Relaxed structures: P63/mmc Mg(0001) on R-3m NaScO2(0001)

2 cells of Mg(0001) on 2 of NaScO2(0001), with [11-20] along [11-20]; the film is strained by +0.4% and +0.4% in the plane and +0.0% along its normal. The learned potential PET-MAD placed the film on the substrate, for up to three pairs of terminations. DFT then relaxed up to 6 Å on each side of the interface, with the rest of the substrate held and the rest of the film rigid, and the same atoms of each slab alone.

The interface (10 Mg, 8 Na, 16 O and 8 Sc atoms), relaxed in r2SCAN+rVV10:
42
Lattice="-1.5775 2.7323 0 -4.7325 -2.7323 0 0 0 48" pbc="T T F"
Na -4.786 0.876 6.834
O -3.195 -0.024 8.136
O -4.701 -2.714 8.233
Sc -1.555 -0.897 9.198
Sc -4.748 -0.918 9.321
O -4.713 0.921 10.384
O -1.597 0.898 10.359
Na -3.146 0.003 11.909
Na -1.586 2.727 11.927
O -4.732 -0.911 13.496
O -1.577 -0.911 13.496
Sc -3.155 -1.821 14.606
Sc -1.577 0.911 14.606
O -3.155 0 15.716
O 0 0 15.716
Na -4.732 -0.911 17.282
Na -1.577 -0.911 17.282
O -3.155 -1.821 18.849
O -1.577 0.911 18.849
Sc -3.155 0 19.959
Sc 0 0 19.959
O -4.732 -0.911 21.069
O -1.577 -0.911 21.069
Na -1.569 0.914 22.641
Na -4.745 0.902 22.659
O -6.292 0.008 24.237
O -3.177 -0.015 24.203
Sc -3.147 1.823 25.271
Sc -4.76 -0.93 25.398
O -4.694 0.93 26.45
O -1.616 0.885 26.363
Na -3.111 0.022 27.763
Mg -1.163 1.126 30.677
Mg -4.314 1.13 30.89
Mg -5.943 0.187 33.368
Mg -2.769 0.199 33.426
Mg -4.345 1.11 35.989
Mg -1.19 1.11 35.989
Mg -5.923 0.197 38.581
Mg -2.768 0.197 38.581
Mg -4.346 1.109 41.194
Mg -1.192 1.109 41.194

The slab of R-3m NaScO2(0001) alone (8 Na, 16 O and 8 Sc atoms), relaxed in r2SCAN+rVV10:
32
Lattice="-1.5775 2.7323 0 -4.7325 -2.7323 0 0 0 34.56" pbc="T T F"
Na -4.786 0.876 6.83
O -3.195 -0.024 8.132
O -4.701 -2.714 8.229
Sc -1.555 -0.897 9.194
Sc -4.748 -0.918 9.318
O -4.713 0.921 10.38
O -1.597 0.898 10.355
Na -3.146 0.003 11.905
Na -1.586 2.727 11.924
O -4.732 -0.911 13.492
O -1.577 -0.911 13.492
Sc -3.155 -1.821 14.602
Sc -1.577 0.911 14.602
O -3.155 0 15.712
O 0 0 15.712
Na -4.732 -0.911 17.279
Na -1.577 -0.911 17.279
O -3.155 -1.821 18.846
O -1.577 0.911 18.846
Sc -3.155 0 19.956
Sc 0 0 19.956
O -4.732 -0.911 21.065
O -1.577 -0.911 21.065
Na -1.567 0.916 22.633
Na -3.166 -1.828 22.655
O -6.288 0.012 24.238
O -3.177 -0.013 24.205
Sc -3.142 1.828 25.26
Sc -4.759 -0.927 25.393
O -1.612 0.89 26.364
O -4.69 0.934 26.47
Na -3.098 0.032 27.72

The strained slab of P63/mmc Mg(0001) alone (10 Mg atoms), relaxed in r2SCAN+rVV10:
10
Lattice="-1.5775 2.7323 0 -4.7325 -2.7323 0 0 0 24" pbc="T T F"
Mg -4.347 1.109 6.801
Mg -1.193 1.109 6.799
Mg -5.922 0.195 9.41
Mg -2.768 0.196 9.412
Mg -4.346 1.105 11.997
Mg -1.191 1.105 11.997
Mg -5.923 0.192 14.589
Mg -2.768 0.192 14.589
Mg -4.347 1.105 17.201
Mg -1.192 1.105 17.201
